Relaxed structures from a DFT study of the gas-phase oxidative addition Ru(C6H6) + SiH4 → RuH(C6H6)(SiH3)

They can include metastable forms and fragments. Learned potentials proposed many of the starting structures.

A free molecule (6 C, 10 H, 1 Ru and 1 Si atoms, singlet), relaxed in ωB97X-D3(BJ):
18
pbc="F F F"
Ru -0.043 0.657 -0.428
C 1.327 0.63 1.366
H 2.291 1.128 1.494
C 0.131 1.315 1.77
H 0.206 2.313 2.207
C -1.126 0.737 1.542
H -2.041 1.265 1.819
C -1.192 -0.521 0.856
H -2.16 -0.952 0.599
C 0.007 -1.224 0.505
H -0.062 -2.192 0.003
C 1.285 -0.66 0.803
H 2.203 -1.175 0.515
H -1.295 1.016 -1.365
Si 0.069 -0.393 -2.514
H -1.168 -1.063 -3.017
H 0.458 0.597 -3.574
H 1.111 -1.476 -2.581
